Relaxed surfaces of La2ZrO5 (Pnma)

Miller indices refer to the conventional cell with roughly a = 11.0 Å, b = 4.1 Å, c = 11.8 Å. A slab's termination, or an adsorbate's site, needn't be the most stable one. Unless it was free, the lattice is the bulk crystal's, which may come from another functional.

A (210) slab (32 La, 80 O and 16 Zr atoms), relaxed in r2SCAN+rVV10:
128
Lattice="11.8941 0 0 0 13.6608 0 0 0 27.0814" pbc="T T F"
O 3.057 1.801 7.724
O 2.89 8.631 7.724
O 11.404 1.532 7.945
O 6.437 8.363 7.945
O 7.286 1.691 7.963
O 10.555 8.521 7.963
O 7.993 5.084 8.09
O 9.848 11.914 8.09
O 1.195 5.169 8.275
O 4.752 11.999 8.275
Zr 1.373 1.119 8.486
Zr 4.574 7.95 8.486
La 9.218 0.45 8.714
La 5.238 0.639 8.693
La 3.217 4.072 8.726
La 8.623 7.281 8.714
La 0.709 7.47 8.693
La 2.73 10.902 8.726
La 11.152 3.95 8.889
La 6.689 10.78 8.889
Zr 7.364 3.473 8.962
Zr 10.477 10.304 8.962
O 5.339 3.088 9.339
O 0.608 9.919 9.339
O 4.072 6.309 9.444
O 1.875 13.14 9.444
O 9.18 2.75 9.581
O 10.663 6.193 9.632
O 8.661 9.58 9.581
O 7.178 13.023 9.632
O 1.36 2.646 9.751
O 4.587 9.477 9.751
O 7.288 4.015 11.043
O 10.553 10.846 11.043
O 9.941 0.45 11.109
O 4.737 0.637 11.065
O 3.151 4.086 11.089
O 7.9 7.28 11.109
O 1.21 7.467 11.065
O 2.796 10.916 11.089
O 11.332 3.8 11.263
O 6.509 10.63 11.263
Zr 1.372 3.342 11.722
Zr 4.575 10.173 11.722
La 5.218 2.92 11.856
La 3.296 6.402 11.85
La 0.729 9.75 11.856
La 2.651 13.232 11.85
La 9.21 2.697 11.977
La 11.12 6.21 12.002
La 8.631 9.528 11.977
La 6.722 13.04 12.002
Zr 7.34 5.75 12.182
Zr 10.501 12.58 12.182
O 5.372 5.323 12.55
O 0.575 12.153 12.55
O 7.16 1.65 12.792
O 1.856 1.781 12.762
O 9.119 5.002 12.795
O 10.681 8.481 12.792
O 4.091 8.612 12.762
O 8.722 11.833 12.795
O 1.335 5.042 12.875
O 4.612 11.873 12.875
O 7.282 6.339 14.206
O 10.559 13.169 14.206
O 10.038 2.769 14.32
O 4.734 2.9 14.289
O 3.172 6.379 14.286
O 7.803 9.6 14.32
O 1.213 9.731 14.289
O 2.775 13.209 14.286
O 11.319 6.058 14.532
O 6.522 12.889 14.532
Zr 1.393 5.631 14.9
Zr 4.554 12.462 14.9
La 2.684 1.854 15.105
La 5.173 5.171 15.079
La 3.263 8.684 15.105
La 0.774 12.002 15.079
La 6.676 1.631 15.225
La 9.243 4.98 15.231
La 11.165 8.461 15.225
La 8.598 11.81 15.231
Zr 10.522 1.209 15.36
Zr 7.319 8.039 15.36
O 0.562 0.751 15.818
O 5.385 7.581 15.818
O 4.606 0.536 16.038
O 8.744 0.465 15.992
O 7.157 3.914 16.017
O 1.953 4.101 15.973
O 9.098 7.295 15.992
O 1.341 7.366 16.038
O 10.684 10.745 16.017
O 3.994 10.931 15.973
O 10.535 1.905 17.331
O 7.307 8.735 17.331
O 4.716 5.188 17.449
O 1.231 12.019 17.449
O 2.714 1.801 17.5
O 3.233 8.632 17.5
O 10.02 5.072 17.637
O 7.822 11.902 17.637
O 6.555 1.462 17.743
O 11.286 8.293 17.743
Zr 4.53 1.077 18.119
Zr 1.417 7.908 18.119
La 0.742 0.601 18.193
La 5.205 7.431 18.193
La 8.677 0.479 18.356
La 6.656 3.912 18.389
La 2.676 4.1 18.367
La 9.164 7.309 18.356
La 11.185 10.742 18.389
La 3.271 10.931 18.367
Zr 10.521 3.432 18.595
Zr 7.32 10.262 18.595
O 7.142 6.212 18.807
O 10.699 13.043 18.807
O 2.046 6.297 18.991
O 3.901 13.128 18.991
O 4.608 2.86 19.119
O 0.49 3.019 19.137
O 1.339 9.69 19.119
O 5.457 9.849 19.137
O 8.837 2.75 19.357
O 9.004 9.58 19.357

A (110) slab (24 La, 60 O and 12 Zr atoms), relaxed in r2SCAN+rVV10:
96
Lattice="11.8318 0 0 0 11.8941 0 0 0 26.8147" pbc="T T F"
O 0.95 4.726 8.081
O 0.74 10.308 8.133
La 2.205 2.752 8.406
O 3.256 0.562 8.458
La 2.372 6.594 8.483
O 3.463 8.8 8.548
O 9.407 3.023 8.605
Zr 2.57 10.58 8.604
O 3.679 4.569 8.84
O 9.549 7.248 8.823
O 9.628 11.418 8.797
Zr 10.284 1.367 9.175
La 10.779 5.207 9.211
La 10.866 9.214 9.258
O 0.29 1.936 9.636
O 0.474 7.174 9.711
O 6.283 7.667 9.931
O 6.367 1.234 10.148
La 7.502 3.236 10.201
Zr 8.126 7.283 10.295
La 7.696 11.203 10.342
O 2.87 2.747 10.617
O 8.66 5.294 10.553
O 2.803 10.608 10.593
O 3.172 6.523 10.67
O 8.914 9.154 10.676
O 9.218 1.377 10.84
Zr 3.791 4.565 10.864
La 4.243 0.746 11.03
La 4.428 8.625 10.954
O 5.557 4.049 11.517
O 11.462 4.746 11.499
O 11.559 9.934 11.552
O 5.634 10.654 11.555
La 0.844 2.656 12.014
La 1.091 6.713 12.06
Zr 1.478 10.511 12.219
O 2.027 0.576 12.408
O 8.212 7.241 12.424
O 8.138 3.151 12.493
O 2.467 4.603 12.518
O 2.41 8.746 12.488
O 8.454 11.326 12.583
Zr 9.014 1.379 12.929
La 9.503 5.177 12.917
La 9.685 9.19 12.996
O 5.001 7.875 13.292
O 4.827 1.19 13.367
O 10.95 7.137 13.447
O 10.777 1.928 13.523
La 6.093 3.243 13.819
Zr 6.764 7.326 13.886
La 6.274 11.124 13.898
O 7.323 5.379 14.231
O 1.536 2.799 14.327
O 7.639 9.098 14.322
O 1.479 10.55 14.297
O 7.565 1.294 14.391
O 1.918 6.523 14.407
Zr 2.468 4.564 14.596
La 2.855 0.766 14.755
La 3.102 8.604 14.801
O 4.218 3.987 15.263
O 10.143 4.707 15.26
O 10.22 9.996 15.297
O 4.316 10.693 15.316
La 11.534 6.693 15.784
La 11.349 2.678 15.861
O 6.559 7.324 15.975
Zr 0.155 10.512 15.95
O 0.774 0.576 16.145
O 6.864 3.207 16.138
O 1.142 4.661 16.222
O 1.075 8.695 16.198
O 7.117 11.242 16.261
Zr 7.652 1.336 16.52
La 8.081 5.256 16.473
La 8.275 9.183 16.614
O 9.41 7.181 16.667
O 9.495 1.72 16.884
O 3.472 1.227 17.103
O 3.656 7.883 17.178
La 4.911 3.267 17.556
Zr 5.494 7.314 17.64
La 4.998 11.154 17.604
O 6.228 1.301 17.992
O 6.15 5.471 18.018
O 0.266 10.516 17.975
Zr 1.376 4.633 18.21
O 6.371 8.97 18.21
La 1.574 0.647 18.332
O 0.483 2.853 18.267
O 0.689 6.509 18.357
La 1.74 8.699 18.409
O 3.206 4.361 18.681
O 2.995 10.673 18.734

A (110) slab (24 La, 60 O and 12 Zr atoms), relaxed in r2SCAN+rVV10:
96
Lattice="11.8318 0 0 0 11.8941 0 0 0 26.8913" pbc="T T F"
O 9.556 3.085 7.853
O 9.386 7.315 7.878
O 9.723 11.317 7.866
Zr 10.269 1.276 8.378
La 10.586 5.313 8.448
La 10.815 9.151 8.442
O 6.291 8.086 8.948
O 6.263 1.193 9.087
O 0.05 7.182 9.057
O 0.14 1.423 9.195
La 7.481 3.163 9.334
Zr 8.024 7.378 9.39
La 7.572 11.136 9.436
O 2.968 2.911 9.574
O 8.57 5.35 9.606
O 3.276 6.444 9.713
O 2.937 10.576 9.699
O 8.958 9.158 9.784
O 8.97 1.272 9.89
La 4.204 0.75 10.168
Zr 3.761 4.588 10.201
La 4.349 8.643 10.153
O 11.409 4.704 10.58
O 11.578 9.954 10.581
O 5.602 4.086 10.676
O 5.646 10.68 10.732
La 0.913 2.633 11.018
La 1.076 6.713 11.088
Zr 1.549 10.55 11.149
O 2.134 0.607 11.507
O 8.135 7.273 11.504
O 8.157 3.131 11.588
O 2.353 8.717 11.576
O 2.506 4.616 11.735
O 8.41 11.29 11.681
Zr 9.007 1.331 12.001
La 9.443 5.209 12.048
La 9.693 9.203 12.104
O 5.002 7.907 12.447
O 4.896 1.218 12.469
O 10.795 1.836 12.556
O 10.912 7.14 12.555
La 6.145 3.268 13.001
La 6.307 11.118 13.045
Zr 6.773 7.333 13.061
O 7.331 5.381 13.337
O 1.497 10.578 13.31
O 1.529 2.806 13.424
O 7.675 9.088 13.467
O 7.708 1.316 13.581
O 1.874 6.513 13.554
La 2.898 0.776 13.846
Zr 2.431 4.561 13.83
La 3.06 8.626 13.891
O 10.124 4.754 14.336
O 10.242 10.058 14.336
O 4.202 3.987 14.444
O 4.309 10.677 14.423
La 11.344 2.691 14.788
La 11.593 6.685 14.843
Zr 0.197 10.563 14.891
O 0.795 0.605 15.21
O 6.699 7.278 15.157
O 6.852 3.177 15.315
O 1.048 8.763 15.303
O 1.07 4.621 15.387
O 7.071 11.288 15.384
Zr 7.655 1.344 15.743
La 8.129 5.181 15.803
La 8.292 9.262 15.873
O 3.559 1.214 16.159
O 3.603 7.809 16.215
O 9.459 1.94 16.311
O 9.628 7.19 16.311
La 4.856 3.251 16.738
Zr 5.444 7.306 16.691
La 5.001 11.144 16.724
O 0.235 10.622 17.001
O 0.247 2.736 17.107
O 6.267 1.318 17.193
O 5.928 5.45 17.178
O 0.634 6.544 17.285
O 6.237 8.983 17.317
La 1.633 0.758 17.456
Zr 1.18 4.516 17.501
La 1.723 8.732 17.557
O 9.065 10.472 17.697
O 9.155 4.712 17.835
O 2.942 10.701 17.805
O 2.914 3.808 17.944
La 10.221 2.744 18.449
La 10.451 6.581 18.443
Zr 10.767 10.618 18.513
O 11.314 0.577 19.025
O 11.651 4.579 19.013
O 11.48 8.809 19.039

A (210) slab (48 La, 120 O and 24 Zr atoms), relaxed in r2SCAN+rVV10 with the first 64 atoms held:
192
Lattice="11.8941 0 0 0 13.6608 0 0 0 33.5202" pbc="T T F"
O 4.731 2.873 14.325
O 3.164 6.349 14.283
O 7.279 6.382 14.259
O 1.216 9.704 14.325
O 2.783 13.179 14.283
O 10.562 13.213 14.259
O 10.011 2.781 14.39
O 7.83 9.612 14.39
O 11.316 6.085 14.469
O 6.525 12.915 14.469
Zr 1.371 5.58 14.826
Zr 4.577 12.411 14.826
La 2.659 1.814 15.074
La 5.19 5.183 15.106
La 3.288 8.645 15.074
La 0.757 12.014 15.106
La 6.704 1.643 15.195
La 9.236 5.012 15.227
La 11.137 8.473 15.195
La 8.606 11.842 15.227
Zr 10.524 1.246 15.475
Zr 7.318 8.076 15.475
O 0.578 0.741 15.832
O 5.369 7.572 15.832
O 1.883 4.045 15.911
O 4.064 10.875 15.911
O 4.615 0.444 16.042
O 8.73 0.478 16.018
O 7.163 3.953 15.976
O 1.332 7.274 16.042
O 9.112 7.308 16.018
O 10.678 10.783 15.976
O 2.783 1.794 17.502
O 10.562 1.827 17.478
O 4.731 5.149 17.544
O 3.164 8.624 17.502
O 7.279 8.658 17.478
O 1.216 11.979 17.544
O 10.011 5.057 17.609
O 7.83 11.887 17.609
O 6.525 1.53 17.688
O 11.316 8.36 17.688
Zr 4.577 1.025 18.045
Zr 1.371 7.856 18.045
La 0.757 0.628 18.325
La 2.659 4.09 18.293
La 5.19 7.459 18.325
La 3.288 10.92 18.293
La 8.606 0.457 18.447
La 6.704 3.918 18.414
La 9.236 7.287 18.447
La 11.137 10.749 18.414
Zr 10.524 3.521 18.695
Zr 7.318 10.352 18.695
O 0.578 3.017 19.051
O 1.883 6.32 19.13
O 5.369 9.847 19.051
O 4.064 13.151 19.13
O 8.73 2.753 19.238
O 7.163 6.228 19.195
O 9.112 9.583 19.238
O 10.678 13.059 19.195
O 4.615 2.719 19.261
O 1.332 9.55 19.261
O 3.057 1.799 7.71
O 2.891 8.63 7.71
O 11.398 1.529 7.935
O 6.444 8.36 7.935
O 7.295 1.7 7.982
O 10.546 8.53 7.982
O 8.031 5.073 8.104
O 9.811 11.903 8.104
O 1.194 5.171 8.278
O 4.753 12.001 8.278
Zr 1.369 1.116 8.466
Zr 4.578 7.947 8.466
La 9.22 0.452 8.733
La 5.241 0.646 8.69
La 3.22 4.071 8.711
La 8.622 7.283 8.733
La 0.706 7.477 8.69
La 2.728 10.901 8.711
La 11.136 3.953 8.878
La 6.705 10.784 8.878
Zr 7.372 3.481 8.989
Zr 10.469 10.311 8.989
O 5.34 3.096 9.342
O 0.607 9.926 9.342
O 4.081 6.31 9.433
O 1.866 13.141 9.433
O 9.182 2.747 9.611
O 10.662 6.193 9.619
O 8.659 9.577 9.611
O 7.179 13.023 9.619
O 1.355 2.645 9.726
O 4.592 9.475 9.726
O 9.94 0.454 11.135
O 4.735 0.645 11.055
O 7.284 4.039 11.065
O 3.154 4.079 11.072
O 7.901 7.284 11.135
O 1.212 7.476 11.055
O 2.793 10.909 11.072
O 10.557 10.87 11.065
O 11.329 3.796 11.255
O 6.512 10.626 11.255
Zr 1.371 3.329 11.687
Zr 4.576 10.159 11.687
La 3.298 6.392 11.835
La 2.649 13.223 11.835
La 5.219 2.927 11.863
La 0.728 9.758 11.863
La 9.218 2.706 12.009
La 11.109 6.22 11.979
La 8.623 9.537 12.009
La 6.732 13.05 11.979
Zr 7.335 5.772 12.231
Zr 10.506 12.602 12.231
O 5.366 5.32 12.585
O 0.581 12.15 12.585
O 1.863 1.773 12.736
O 4.084 8.604 12.736
O 7.16 1.664 12.771
O 1.333 5.044 12.816
O 9.117 5.012 12.804
O 10.681 8.494 12.771
O 8.724 11.843 12.804
O 4.614 11.874 12.816
O 1.213 0.607 20.749
O 2.777 4.089 20.716
O 10.561 4.058 20.704
O 4.734 7.438 20.749
O 3.17 10.92 20.716
O 7.28 10.888 20.704
O 7.81 0.498 20.784
O 10.031 7.328 20.784
O 6.528 3.782 20.935
O 11.313 10.612 20.935
Zr 4.559 3.33 21.29
Zr 1.388 10.16 21.29
La 0.785 2.882 21.541
La 2.676 6.395 21.512
La 5.162 9.712 21.541
La 3.271 13.226 21.512
La 8.596 2.709 21.685
La 6.675 6.174 21.658
La 9.245 9.54 21.685
La 11.166 13.005 21.658
Zr 10.523 5.773 21.833
Zr 7.318 12.603 21.833
O 0.565 5.306 22.266
O 5.382 12.136 22.266
O 3.993 1.818 22.385
O 8.74 5.023 22.449
O 1.954 8.648 22.385
O 9.101 11.853 22.449
O 10.682 1.626 22.465
O 4.61 5.062 22.456
O 7.159 8.456 22.465
O 1.337 11.893 22.456
O 10.539 6.457 23.794
O 7.302 13.287 23.794
O 1.232 2.909 23.902
O 2.712 6.355 23.909
O 4.715 9.739 23.902
O 3.235 13.185 23.909
O 7.813 2.791 24.087
O 10.028 9.622 24.087
O 6.554 6.006 24.178
O 11.287 12.836 24.178
Zr 4.522 5.621 24.531
Zr 1.425 12.451 24.531
La 0.758 5.148 24.642
La 5.189 11.979 24.642
La 11.188 1.625 24.83
La 3.273 1.819 24.787
La 8.675 5.031 24.809
La 6.653 8.455 24.83
La 2.674 8.649 24.787
La 9.167 11.861 24.809
Zr 7.316 1.155 25.055
Zr 10.525 7.985 25.055
O 10.7 3.931 25.242
O 7.141 10.761 25.242
O 3.864 4.029 25.416
O 2.084 10.859 25.416
O 1.348 0.572 25.538
O 4.599 7.402 25.538
O 5.451 0.742 25.585
O 0.496 7.572 25.585
O 9.004 0.472 25.81
O 8.838 7.302 25.81
